Relaxed structures from a DFT study of Ti on Si's site at the Si core of the basal 90° Shockley partial in SiC (P63mc)

They can include metastable forms and reference structures, such as a clean host or a free molecule. Learned potentials proposed many of the starting structures, and made any amorphous part.

The defect in the dipole's cell (C448Si447Ti), relaxed in r2SCAN:
896
Lattice="19.5304 -20.1947 -1.4829 17.7455 20.1947 1.5496 0 0 12.3107" pbc="T T T"
C 7.013 -2.98 -0.085
C 28.08 -2.63 -0.086
Si 5.336 -2.253 -0.105
C 19.11 -17.968 -0.037
Si 20.906 -17.344 -0.037
C 20.987 -15.45 -0.012
C 15.695 -15.419 -0.017
Si 17.467 -14.798 -0.01
Si 22.779 -14.826 -0.005
C 17.501 -12.906 0.012
C 22.815 -12.921 0.022
Si 15.737 -12.276 0.013
Si 21.042 -12.286 0.02
Si 26.389 -12.312 0.046
C 10.428 -10.417 0.023
C 15.735 -10.397 0.033
C 21.05 -10.392 0.04
Si 13.962 -9.779 0.033
Si 19.27 -9.76 0.041
C 8.647 -7.953 0.005
Si 10.419 -7.358 0.038
C 31.818 -5.319 0.022
Si 6.936 -4.853 -0.033
Si 28.158 -4.576 0.021
C 33.767 -2.81 -0.022
Si 32.004 -2.146 -0.03
C 26.398 -10.394 0.053
Si 24.617 -9.748 0.05
C 13.939 -7.901 0.052
C 19.246 -7.864 0.061
C 24.61 -7.832 0.066
C 29.972 -7.817 0.054
Si 15.693 -7.259 0.061
Si 21.017 -7.232 0.067
Si 26.393 -7.178 0.067
C 10.411 -5.509 0.062
C 15.641 -5.375 0.086
C 20.96 -5.341 0.089
C 26.369 -5.26 0.082
Si 12.137 -4.819 0.085
Si 17.387 -4.728 0.092
Si 22.728 -4.695 0.097
C 12.083 -2.934 0.133
C 17.272 -2.835 0.117
C 22.608 -2.801 0.127
Si 15.478 -2.219 0.126
Si 20.784 -2.188 0.121
Si 26.187 -2.085 0.122
C 20.571 -0.304 0.14
Si 18.766 0.323 0.131
Si 10.32 -2.407 0.157
C 15.252 -0.333 0.154
Si 13.426 0.279 0.199
Si 24.04 0.366 0.195
C 25.834 -0.227 0.298
C 9.897 -0.573 0.452
C 8.31 -0.558 1.101
C 29.674 -0.136 1.29
C 4.441 -2.876 1.446
Si 7.891 -2.391 1.441
Si 2.719 -2.213 1.449
C 2.936 -0.317 1.409
Si 4.763 0.293 1.363
Si 31.446 0.405 1.42
C 4.941 2.184 1.428
Si 6.78 2.769 1.438
Si 18.252 -17.331 1.504
C 23.659 -15.47 1.53
C 18.332 -15.44 1.525
Si 14.835 -14.776 1.526
Si 20.113 -14.811 1.531
C 14.857 -12.894 1.548
Si 13.091 -12.272 1.55
Si 7.767 -7.351 1.538
C 7.78 -5.495 1.521
C 31.132 -2.78 1.522
Si 34.684 -2.184 1.522
Ti 29.193 -2.092 1.519
C 34.891 -0.289 1.486
Si 36.692 0.335 1.497
C 31.604 2.289 1.495
Si 33.373 2.89 1.509
Si 28.167 3.019 1.521
C 6.822 4.678 1.494
C 28.179 4.867 1.539
Si 29.949 5.45 1.537
Si 10.429 10.443 1.545
C 15.801 12.311 1.53
C 21.1 12.283 1.533
Si 17.586 12.932 1.526
Si 22.872 12.886 1.534
Si 12.244 12.976 1.527
C 17.648 14.825 1.504
C 22.91 14.763 1.51
Si 14.107 15.489 1.499
Si 19.439 15.452 1.499
C 19.562 17.349 1.467
Si 17.82 17.996 1.466
C 20.152 -12.913 1.555
C 25.489 -12.944 1.577
Si 18.384 -12.282 1.555
Si 23.712 -12.295 1.567
C 13.087 -10.406 1.567
C 18.387 -10.394 1.575
C 23.723 -10.39 1.584
Si 11.312 -9.807 1.565
Si 16.612 -9.765 1.576
Si 21.94 -9.756 1.584
Si 27.291 -9.743 1.595
C 11.3 -7.946 1.577
C 16.585 -7.876 1.597
C 21.922 -7.853 1.603
C 27.295 -7.812 1.603
Si 13.052 -7.298 1.593
Si 18.348 -7.243 1.603
Si 23.7 -7.212 1.609
Si 29.078 -7.157 1.592
C 13.017 -5.425 1.62
C 18.289 -5.356 1.627
C 23.654 -5.314 1.629
C 29.089 -5.199 1.581
Si 9.542 -4.918 1.602
Si 14.749 -4.752 1.63
Si 20.047 -4.715 1.633
Si 30.949 -4.654 1.561
Si 25.432 -4.65 1.635
C 10.51 2.086 1.649
C 21.247 2.228 1.647
C 26.433 2.381 1.637
Si 12.303 2.77 1.648
Si 17.699 2.837 1.641
Si 22.986 2.874 1.646
C 12.237 4.674 1.605
C 17.614 4.726 1.612
C 22.921 4.759 1.61
Si 8.628 5.289 1.561
Si 14.02 5.333 1.604
Si 19.379 5.365 1.608
Si 24.663 5.428 1.595
C 8.637 7.222 1.556
C 13.991 7.241 1.579
C 19.339 7.257 1.583
C 24.643 7.298 1.577
C 29.954 7.319 1.558
Si 12.204 7.867 1.57
Si 17.558 7.88 1.579
Si 22.869 7.893 1.579
Si 28.179 7.92 1.562
C 12.206 9.781 1.551
C 17.551 9.771 1.557
C 22.856 9.765 1.562
Si 15.777 10.408 1.551
Si 21.089 10.396 1.556
Si 26.397 10.379 1.565
C 9.558 -3.087 1.667
C 14.649 -2.859 1.663
C 19.926 -2.822 1.657
C 25.332 -2.751 1.674
Si 12.866 -2.26 1.682
Si 18.12 -2.202 1.657
Si 23.473 -2.161 1.672
C 17.916 -0.316 1.671
C 23.214 -0.281 1.722
Si 16.103 0.309 1.684
Si 21.414 0.337 1.684
C 15.936 2.202 1.651
C 12.576 -0.377 1.765
Si 10.705 0.186 1.892
Si 26.624 0.531 1.878
Si 7.494 0.207 2.747
Si 28.849 0.546 2.799
C 5.623 -0.359 2.874
C 19.109 -17.969 3.041
Si 20.906 -17.345 3.041
Si 6.936 -4.853 3.045
C 7.013 -2.98 2.993
Si 5.336 -2.253 2.973
C 32.254 -0.258 2.977
Si 2.079 0.322 2.957
Si 34.05 0.353 3.021
C 7.687 2.106 2.967
C 2.246 2.214 2.98
C 34.214 2.243 3.046
C 29.011 2.395 3.039
Si 4.059 2.827 2.975
Si 30.773 2.944 3.041
Si 5.932 5.334 3.034
C 14.979 14.844 3.044
C 20.292 14.807 3.043
Si 22.072 15.422 3.04
Si 16.783 15.467 3.039
C 16.907 17.364 3.012
C 20.987 -15.451 3.066
C 15.691 -15.424 3.061
Si 17.465 -14.801 3.067
Si 22.778 -14.826 3.073
C 17.5 -12.908 3.09
C 22.815 -12.921 3.1
Si 15.736 -12.276 3.091
Si 21.042 -12.287 3.098
Si 26.389 -12.313 3.123
C 10.428 -10.417 3.101
C 15.735 -10.397 3.11
C 21.05 -10.392 3.118
C 26.398 -10.394 3.13
Si 13.962 -9.779 3.11
Si 19.27 -9.761 3.119
Si 24.616 -9.749 3.128
C 8.647 -7.953 3.083
C 13.939 -7.901 3.129
C 19.246 -7.864 3.139
C 24.609 -7.835 3.144
C 29.972 -7.818 3.13
Si 10.419 -7.358 3.115
Si 15.693 -7.259 3.139
Si 21.017 -7.232 3.145
Si 26.39 -7.182 3.147
C 10.411 -5.509 3.139
C 31.818 -5.318 3.108
Si 28.149 -4.579 3.14
C 33.766 -2.809 3.08
Si 32.003 -2.147 3.055
Si 9.545 2.694 3.139
C 9.529 4.628 3.119
C 14.935 4.711 3.149
C 25.546 4.827 3.134
C 30.814 4.817 3.07
Si 11.321 5.298 3.134
Si 16.709 5.354 3.145
Si 22.03 5.38 3.145
Si 27.301 5.464 3.089
C 11.31 7.223 3.111
C 16.671 7.252 3.121
C 21.995 7.266 3.121
C 27.295 7.325 3.099
Si 9.531 7.868 3.095
Si 14.885 7.874 3.115
Si 20.22 7.883 3.119
Si 25.519 7.911 3.112
C 9.536 9.792 3.084
C 14.882 9.773 3.093
C 20.208 9.767 3.098
C 25.511 9.771 3.105
Si 13.105 10.419 3.087
Si 18.439 10.404 3.092
Si 23.738 10.384 3.098
C 13.128 12.331 3.07
C 18.459 12.299 3.069
C 23.739 12.258 3.079
Si 14.921 12.947 3.065
Si 20.235 12.918 3.067
C 15.641 -5.376 3.164
C 20.96 -5.341 3.167
C 26.364 -5.268 3.163
Si 12.137 -4.819 3.163
Si 17.387 -4.728 3.17
Si 22.728 -4.695 3.176
C 12.083 -2.934 3.211
C 17.272 -2.835 3.194
C 22.608 -2.801 3.207
C 28.06 -2.647 3.185
Si 10.32 -2.407 3.234
Si 15.478 -2.219 3.204
Si 20.784 -2.188 3.2
Si 26.19 -2.092 3.237
C 15.252 -0.333 3.231
C 20.571 -0.304 3.218
Si 18.766 0.323 3.208
C 13.244 2.172 3.2
C 18.603 2.215 3.184
C 23.866 2.257 3.191
Si 15.018 2.819 3.185
Si 20.355 2.85 3.181
Si 25.571 2.965 3.174
C 20.275 4.737 3.151
Si 13.426 0.279 3.277
Si 24.045 0.366 3.274
C 25.841 -0.226 3.38
C 9.897 -0.573 3.53
C 8.31 -0.558 4.178
C 29.625 -0.2 4.377
Si 4.763 0.293 4.441
C 4.441 -2.876 4.524
Si 7.892 -2.391 4.519
Si 2.719 -2.213 4.527
C 2.936 -0.318 4.487
Si 31.418 0.384 4.499
C 4.941 2.184 4.506
Si 6.78 2.769 4.515
C 19.562 17.349 4.545
Si 17.819 17.996 4.547
C 18.014 19.893 4.519
Si 18.249 -17.332 4.582
C 23.659 -15.47 4.608
C 18.33 -15.441 4.603
Si 14.834 -14.777 4.604
Si 20.112 -14.812 4.608
C 14.857 -12.895 4.626
C 20.151 -12.913 4.632
Si 13.091 -12.273 4.627
Si 18.383 -12.283 4.633
Si 23.712 -12.295 4.645
C 13.087 -10.406 4.645
Si 11.312 -9.807 4.643
Si 7.767 -7.351 4.615
C 7.78 -5.495 4.598
Si 30.923 -4.66 4.639
C 30.998 -2.758 4.6
Si 34.687 -2.183 4.606
Si 29.194 -2.056 4.592
C 34.891 -0.289 4.566
Si 36.692 0.335 4.576
C 31.59 2.274 4.573
Si 33.364 2.882 4.586
Si 28.167 3.018 4.601
C 6.822 4.678 4.571
C 28.179 4.867 4.616
Si 8.628 5.289 4.639
Si 29.949 5.45 4.614
C 8.636 7.222 4.633
C 29.954 7.319 4.635
Si 12.204 7.867 4.648
Si 28.179 7.92 4.639
C 12.206 9.781 4.628
C 17.551 9.771 4.634
C 22.856 9.765 4.64
Si 10.429 10.443 4.621
Si 15.777 10.408 4.628
Si 21.089 10.396 4.633
Si 26.397 10.379 4.643
C 15.801 12.311 4.607
C 21.1 12.283 4.611
Si 17.586 12.932 4.604
Si 22.872 12.886 4.612
Si 12.244 12.976 4.607
C 17.648 14.825 4.582
C 22.91 14.763 4.588
Si 14.107 15.489 4.582
Si 19.439 15.452 4.577
C 25.489 -12.944 4.655
C 18.387 -10.395 4.653
C 23.723 -10.39 4.662
Si 16.612 -9.765 4.654
Si 21.94 -9.756 4.662
Si 27.29 -9.746 4.673
C 11.3 -7.946 4.654
C 16.585 -7.876 4.674
C 21.923 -7.853 4.681
C 27.293 -7.819 4.681
Si 13.052 -7.298 4.67
Si 18.348 -7.243 4.681
Si 23.7 -7.212 4.686
Si 29.078 -7.171 4.671
C 13.017 -5.425 4.698
C 18.289 -5.356 4.704
C 23.653 -5.314 4.709
C 29.09 -5.241 4.661
Si 9.542 -4.918 4.679
Si 14.749 -4.752 4.708
Si 20.047 -4.715 4.711
Si 25.43 -4.648 4.715
C 9.558 -3.087 4.744
C 14.648 -2.859 4.74
C 19.926 -2.822 4.736
Si 18.119 -2.202 4.735
C 17.916 -0.316 4.749
C 10.51 2.086 4.726
C 15.936 2.202 4.729
C 21.247 2.229 4.725
C 26.432 2.385 4.715
Si 12.303 2.77 4.726
Si 17.699 2.837 4.719
Si 22.986 2.875 4.723
C 12.237 4.674 4.682
C 17.614 4.726 4.689
C 22.921 4.759 4.688
Si 14.02 5.333 4.682
Si 19.379 5.365 4.685
Si 24.664 5.428 4.672
C 13.991 7.241 4.657
C 19.339 7.257 4.661
C 24.643 7.298 4.654
Si 17.558 7.88 4.656
Si 22.869 7.893 4.656
C 25.315 -2.75 4.765
Si 12.866 -2.26 4.76
Si 23.467 -2.16 4.756
C 12.576 -0.377 4.842
C 23.213 -0.28 4.8
Si 16.103 0.309 4.761
Si 21.414 0.338 4.761
Si 10.705 0.186 4.97
Si 26.623 0.539 4.962
Si 7.495 0.207 5.825
Si 28.834 0.547 5.881
C 5.623 -0.36 5.951
Si 2.079 0.322 6.035
C 7.687 2.106 6.045
C 19.107 -17.969 6.118
Si 20.905 -17.345 6.118
C 20.986 -15.451 6.143
C 15.691 -15.424 6.139
Si 17.464 -14.802 6.145
Si 6.936 -4.853 6.122
C 7.014 -2.98 6.071
C 33.741 -2.81 6.145
Si 5.337 -2.254 6.051
Si 31.97 -2.15 6.129
C 32.243 -0.263 6.053
Si 34.042 0.35 6.097
C 2.246 2.213 6.058
C 34.209 2.24 6.123
C 29.01 2.393 6.117
Si 4.059 2.827 6.053
Si 30.77 2.942 6.119
C 30.813 4.816 6.148
Si 5.932 5.334 6.112
C 13.128 12.329 6.148
C 18.459 12.299 6.147
Si 14.922 12.945 6.143
Si 20.235 12.918 6.145
C 14.981 14.841 6.123
C 20.292 14.807 6.121
Si 22.073 15.422 6.118
Si 16.784 15.466 6.118
C 16.909 17.363 6.094
Si 22.778 -14.827 6.151
C 17.499 -12.908 6.167
C 22.815 -12.921 6.178
Si 15.736 -12.276 6.168
Si 21.042 -12.287 6.176
Si 26.389 -12.313 6.201
C 10.428 -10.417 6.178
C 15.735 -10.397 6.188
C 21.05 -10.392 6.196
C 26.398 -10.395 6.208
Si 13.962 -9.779 6.188
Si 19.27 -9.761 6.196
Si 24.618 -9.748 6.205
C 8.647 -7.953 6.16
C 13.939 -7.901 6.207
C 19.246 -7.865 6.217
C 24.612 -7.831 6.222
C 29.973 -7.825 6.209
Si 10.419 -7.358 6.193
Si 15.693 -7.259 6.216
Si 21.017 -7.232 6.223
Si 26.396 -7.177 6.223
C 10.411 -5.509 6.217
C 15.64 -5.376 6.242
C 20.96 -5.341 6.246
C 26.378 -5.255 6.239
C 31.813 -5.316 6.182
Si 12.137 -4.819 6.24
Si 17.387 -4.728 6.247
Si 28.176 -4.575 6.197
C 28.166 -2.601 6.174
Si 9.545 2.694 6.217
C 9.529 4.628 6.196
C 14.935 4.711 6.227
C 20.275 4.737 6.229
C 25.546 4.829 6.212
Si 11.321 5.298 6.211
Si 16.709 5.354 6.223
Si 22.03 5.38 6.223
Si 27.3 5.465 6.166
C 11.311 7.222 6.189
C 16.671 7.252 6.198
C 21.996 7.266 6.199
C 27.295 7.325 6.176
Si 9.531 7.868 6.173
Si 14.885 7.874 6.192
Si 20.22 7.883 6.196
Si 25.519 7.911 6.189
C 9.537 9.791 6.161
C 14.882 9.773 6.171
C 20.208 9.767 6.176
C 25.511 9.771 6.183
Si 13.105 10.418 6.165
Si 18.439 10.403 6.17
Si 23.738 10.384 6.176
C 23.739 12.258 6.156
Si 22.728 -4.694 6.254
C 12.083 -2.934 6.288
C 17.271 -2.835 6.272
C 22.604 -2.801 6.287
Si 10.32 -2.407 6.312
Si 15.477 -2.219 6.281
Si 20.782 -2.188 6.279
Si 26.213 -2.077 6.293
C 15.252 -0.333 6.309
C 20.571 -0.304 6.296
Si 18.765 0.323 6.286
C 13.244 2.172 6.277
C 18.603 2.215 6.262
C 23.866 2.258 6.268
Si 15.018 2.819 6.262
Si 20.355 2.851 6.258
Si 25.57 2.967 6.252
Si 13.425 0.279 6.354
Si 24.043 0.368 6.352
C 25.838 -0.221 6.458
C 9.897 -0.573 6.608
C 8.31 -0.558 7.256
C 29.625 -0.194 7.455
Si 4.764 0.293 7.518
C 4.443 -2.876 7.602
Si 7.892 -2.391 7.597
Si 2.72 -2.214 7.604
C 2.937 -0.318 7.564
C 34.886 -0.291 7.641
Si 31.416 0.386 7.577
C 4.942 2.184 7.583
Si 6.78 2.769 7.593
C 6.822 4.678 7.649
C 19.562 17.349 7.624
Si 17.82 17.996 7.625
C 18.014 19.892 7.597
Si 18.249 -17.332 7.659
C 23.659 -15.471 7.685
C 18.331 -15.441 7.68
Si 14.834 -14.777 7.681
Si 20.112 -14.812 7.686
C 14.857 -12.894 7.704
C 20.151 -12.913 7.71
C 25.489 -12.944 7.733
Si 13.091 -12.272 7.705
Si 18.383 -12.283 7.71
Si 23.713 -12.294 7.723
C 13.087 -10.406 7.723
C 18.387 -10.394 7.731
C 23.724 -10.389 7.74
Si 11.312 -9.807 7.721
Si 16.612 -9.765 7.731
Si 21.94 -9.755 7.739
C 11.3 -7.946 7.732
Si 7.767 -7.351 7.693
Si 13.052 -7.298 7.748
Si 29.079 -7.17 7.746
C 7.78 -5.495 7.676
C 29.091 -5.236 7.734
Si 30.924 -4.659 7.718
C 31.001 -2.758 7.683
Si 34.675 -2.185 7.678
Si 29.21 -2.049 7.658
Si 36.69 0.334 7.653
C 31.589 2.275 7.65
Si 33.363 2.882 7.664
Si 28.167 3.02 7.677
C 28.179 4.868 7.694
Si 8.628 5.289 7.716
Si 29.949 5.45 7.692
C 8.637 7.221 7.711
C 13.992 7.24 7.734
C 19.339 7.257 7.739
C 24.643 7.299 7.732
C 29.954 7.319 7.713
Si 12.204 7.866 7.725
Si 17.559 7.88 7.734
Si 22.869 7.893 7.734
Si 28.179 7.92 7.716
C 12.207 9.779 7.706
C 17.551 9.771 7.712
C 22.856 9.765 7.717
Si 10.43 10.44 7.7
Si 15.777 10.408 7.706
Si 21.089 10.396 7.711
Si 26.397 10.379 7.72
C 15.801 12.31 7.685
C 21.101 12.282 7.688
Si 17.586 12.931 7.682
Si 22.872 12.886 7.69
Si 12.242 12.976 7.684
C 17.648 14.824 7.66
C 22.91 14.763 7.665
Si 14.102 15.486 7.657
Si 19.439 15.452 7.655
Si 27.29 -9.746 7.751
C 16.585 -7.876 7.752
C 21.924 -7.851 7.758
C 27.294 -7.817 7.758
Si 18.348 -7.243 7.759
Si 23.703 -7.21 7.764
C 13.017 -5.425 7.775
C 18.288 -5.356 7.782
C 23.659 -5.311 7.785
Si 9.542 -4.918 7.757
Si 14.749 -4.752 7.785
Si 20.046 -4.715 7.788
Si 25.439 -4.645 7.789
C 9.558 -3.087 7.822
C 14.648 -2.859 7.818
C 19.923 -2.822 7.813
C 25.342 -2.746 7.828
Si 12.866 -2.26 7.838
Si 18.118 -2.202 7.813
Si 23.476 -2.158 7.827
C 17.915 -0.316 7.826
Si 16.103 0.309 7.839
Si 21.414 0.338 7.839
C 10.51 2.086 7.804
C 15.936 2.202 7.806
C 21.247 2.229 7.802
C 26.431 2.388 7.793
Si 12.303 2.77 7.803
Si 17.699 2.837 7.796
Si 22.986 2.875 7.801
C 12.237 4.674 7.76
C 17.614 4.726 7.767
C 22.921 4.759 7.766
Si 14.02 5.333 7.759
Si 19.379 5.365 7.763
Si 24.663 5.429 7.751
C 12.576 -0.377 7.92
C 23.215 -0.28 7.878
Si 10.705 0.186 8.047
Si 26.622 0.542 8.038
Si 7.495 0.207 8.902
C 5.623 -0.36 9.029
Si 28.834 0.551 8.956
C 7.014 -2.98 9.148
Si 5.337 -2.254 9.128
C 32.243 -0.262 9.13
Si 2.079 0.322 9.111
C 7.687 2.106 9.123
C 2.246 2.213 9.135
Si 4.059 2.827 9.13
C 19.11 -17.968 9.195
Si 20.906 -17.345 9.195
C 20.987 -15.451 9.221
C 15.691 -15.424 9.216
Si 17.465 -14.801 9.223
Si 22.779 -14.826 9.228
C 17.5 -12.908 9.245
Si 15.737 -12.276 9.246
C 8.647 -7.953 9.238
Si 6.936 -4.853 9.2
C 33.742 -2.81 9.223
C 28.17 -2.6 9.226
Si 31.972 -2.149 9.208
Si 34.042 0.35 9.174
C 34.209 2.24 9.2
C 29.01 2.396 9.194
Si 30.77 2.944 9.197
C 30.813 4.817 9.225
Si 5.932 5.334 9.189
Si 27.3 5.466 9.243
C 9.536 9.79 9.239
C 14.882 9.773 9.249
Si 13.105 10.418 9.242
Si 18.439 10.403 9.247
C 13.127 12.33 9.225
C 18.459 12.299 9.224
C 23.739 12.258 9.234
Si 14.921 12.945 9.22
Si 20.236 12.918 9.223
C 14.978 14.842 9.199
C 20.293 14.806 9.199
Si 22.073 15.422 9.195
Si 16.782 15.466 9.194
C 16.901 17.364 9.167
C 22.815 -12.921 9.255
Si 21.042 -12.286 9.253
Si 26.389 -12.313 9.279
C 10.428 -10.417 9.256
C 15.735 -10.397 9.266
C 21.05 -10.391 9.273
C 26.398 -10.395 9.286
Si 13.962 -9.779 9.266
Si 19.27 -9.76 9.274
Si 24.618 -9.747 9.283
C 13.939 -7.901 9.285
C 19.246 -7.864 9.294
C 24.613 -7.83 9.299
C 29.973 -7.824 9.286
Si 10.419 -7.358 9.27
Si 15.693 -7.259 9.294
Si 21.017 -7.232 9.3
Si 26.396 -7.176 9.301
C 10.411 -5.508 9.295
C 15.64 -5.376 9.319
C 20.96 -5.34 9.322
C 26.379 -5.254 9.316
C 31.814 -5.315 9.26
Si 12.137 -4.819 9.318
Si 17.387 -4.728 9.325
Si 22.728 -4.694 9.329
Si 28.178 -4.574 9.27
C 18.603 2.215 9.339
C 23.866 2.258 9.346
Si 9.545 2.694 9.294
Si 15.018 2.819 9.34
Si 20.355 2.851 9.336
Si 25.57 2.968 9.33
C 9.529 4.628 9.274
C 14.935 4.711 9.305
C 20.275 4.737 9.307
C 25.546 4.83 9.291
Si 11.321 5.298 9.289
Si 16.709 5.354 9.301
Si 22.03 5.38 9.301
C 11.311 7.222 9.266
C 16.671 7.252 9.276
C 21.996 7.266 9.277
C 27.294 7.326 9.253
Si 9.531 7.867 9.251
Si 14.885 7.873 9.27
Si 20.22 7.883 9.274
Si 25.519 7.911 9.267
C 20.208 9.766 9.253
C 25.511 9.772 9.261
Si 23.737 10.385 9.253
C 12.083 -2.934 9.366
C 17.271 -2.835 9.35
C 22.605 -2.801 9.357
Si 10.32 -2.407 9.39
Si 15.477 -2.219 9.359
Si 20.782 -2.188 9.353
Si 26.215 -2.077 9.368
C 15.252 -0.333 9.387
C 20.57 -0.304 9.373
Si 13.425 0.279 9.432
Si 18.765 0.323 9.363
Si 24.044 0.368 9.43
C 13.244 2.171 9.355
C 25.84 -0.221 9.536
C 9.897 -0.573 9.685
C 8.31 -0.558 10.334
C 29.622 -0.191 10.53
C 2.936 -0.318 10.642
Si 4.763 0.293 10.596
Si 18.252 -17.331 10.736
C 4.441 -2.876 10.679
Si 7.891 -2.391 10.674
Si 2.719 -2.213 10.681
Si 34.688 -2.184 10.75
Si 29.206 -2.046 10.722
C 34.892 -0.289 10.715
Si 36.693 0.335 10.729
Si 31.418 0.387 10.655
C 4.941 2.184 10.661
C 31.59 2.276 10.728
Si 6.78 2.769 10.67
Si 33.365 2.883 10.742
C 6.822 4.678 10.727
C 17.648 14.824 10.736
C 22.91 14.763 10.743
Si 14.102 15.486 10.735
Si 19.439 15.452 10.732
C 19.562 17.349 10.699
Si 17.82 17.996 10.699
C 18.015 19.892 10.672
C 23.659 -15.47 10.763
C 18.332 -15.44 10.758
Si 14.836 -14.775 10.759
Si 20.113 -14.811 10.763
C 14.858 -12.893 10.781
C 20.152 -12.913 10.787
C 25.489 -12.944 10.81
Si 13.091 -12.272 10.783
Si 18.384 -12.282 10.788
Si 23.713 -12.294 10.8
C 13.087 -10.406 10.8
C 18.387 -10.394 10.808
C 23.724 -10.389 10.817
Si 11.312 -9.807 10.798
Si 16.612 -9.765 10.809
Si 21.94 -9.755 10.817
Si 27.29 -9.745 10.828
C 11.3 -7.946 10.81
C 16.585 -7.876 10.83
C 21.923 -7.852 10.836
C 27.294 -7.817 10.836
Si 7.767 -7.351 10.771
Si 13.052 -7.298 10.825
Si 18.348 -7.243 10.836
Si 23.701 -7.211 10.841
Si 29.078 -7.169 10.823
C 7.78 -5.495 10.754
C 29.092 -5.237 10.809
Si 9.542 -4.918 10.835
Si 30.926 -4.658 10.797
C 31.003 -2.755 10.765
Si 28.167 3.024 10.753
C 12.237 4.674 10.838
C 17.614 4.726 10.845
C 22.921 4.759 10.844
C 28.178 4.871 10.771
Si 8.628 5.289 10.794
Si 14.02 5.333 10.837
Si 19.379 5.365 10.841
Si 24.663 5.429 10.829
Si 29.949 5.452 10.77
C 8.636 7.221 10.789
C 13.992 7.241 10.812
C 19.339 7.257 10.816
C 24.643 7.299 10.81
C 29.954 7.32 10.791
Si 12.204 7.866 10.803
Si 17.559 7.88 10.812
Si 22.869 7.893 10.812
Si 28.179 7.92 10.794
C 12.206 9.779 10.784
C 17.551 9.771 10.79
C 22.856 9.765 10.795
Si 10.43 10.44 10.777
Si 15.777 10.408 10.784
Si 21.089 10.396 10.789
Si 26.397 10.379 10.798
C 15.802 12.31 10.762
C 21.101 12.282 10.766
Si 17.586 12.931 10.759
Si 22.872 12.886 10.767
Si 12.243 12.976 10.761
C 13.017 -5.425 10.853
C 18.289 -5.356 10.859
C 23.655 -5.313 10.861
Si 14.749 -4.752 10.863
Si 20.047 -4.715 10.866
Si 25.432 -4.646 10.863
C 9.558 -3.087 10.9
C 14.648 -2.859 10.896
C 19.926 -2.822 10.89
C 25.318 -2.748 10.893
Si 12.866 -2.26 10.915
Si 18.119 -2.202 10.89
Si 23.467 -2.159 10.899
C 17.916 -0.316 10.904
Si 16.103 0.309 10.917
Si 21.412 0.338 10.916
C 10.51 2.086 10.882
C 15.936 2.202 10.884
C 21.247 2.229 10.88
C 26.432 2.386 10.871
Si 12.303 2.77 10.881
Si 17.699 2.837 10.874
Si 22.985 2.875 10.879
C 12.576 -0.377 10.998
C 23.211 -0.28 10.953
Si 10.705 0.186 11.125
Si 26.623 0.541 11.119
Si 7.494 0.207 11.98
Si 28.842 0.559 12.035
C 5.623 -0.36 12.107
C 32.256 -0.258 12.203
Si 2.079 0.322 12.189
Si 34.051 0.353 12.25
C 7.687 2.106 12.2
C 2.246 2.214 12.212
Si 4.059 2.827 12.208
C 16.909 17.363 12.241
C 34.214 2.243 12.277
C 29.011 2.406 12.268
Si 30.773 2.947 12.275
C 30.815 4.82 12.303
Si 5.932 5.334 12.267
Si 27.3 5.465 12.322
C 11.31 7.222 12.344
C 27.295 7.325 12.332
Si 9.531 7.868 12.328
Si 14.885 7.874 12.348
Si 25.519 7.911 12.345
C 9.537 9.792 12.317
C 14.882 9.773 12.326
C 20.208 9.767 12.331
C 25.511 9.771 12.338
Si 13.105 10.418 12.32
Si 18.439 10.403 12.325
Si 23.738 10.385 12.331
C 13.128 12.329 12.302
C 18.459 12.299 12.302
C 23.739 12.258 12.312
Si 14.922 12.945 12.297
Si 20.235 12.918 12.3
C 14.981 14.841 12.275
C 20.292 14.807 12.276
Si 22.073 15.422 12.273
Si 16.784 15.466 12.271
C 13.244 2.172 12.433
C 18.603 2.215 12.417
C 23.866 2.257 12.424
Si 9.545 2.694 12.372
Si 15.018 2.819 12.418
Si 20.355 2.85 12.414
Si 25.57 2.966 12.408
C 9.529 4.628 12.352
C 14.935 4.711 12.382
C 20.275 4.737 12.384
C 25.546 4.828 12.368
Si 11.321 5.298 12.367
Si 16.709 5.354 12.378
Si 22.03 5.38 12.378
C 16.671 7.252 12.354
C 21.996 7.266 12.355
Si 20.22 7.883 12.352
C 18.014 19.893 13.751
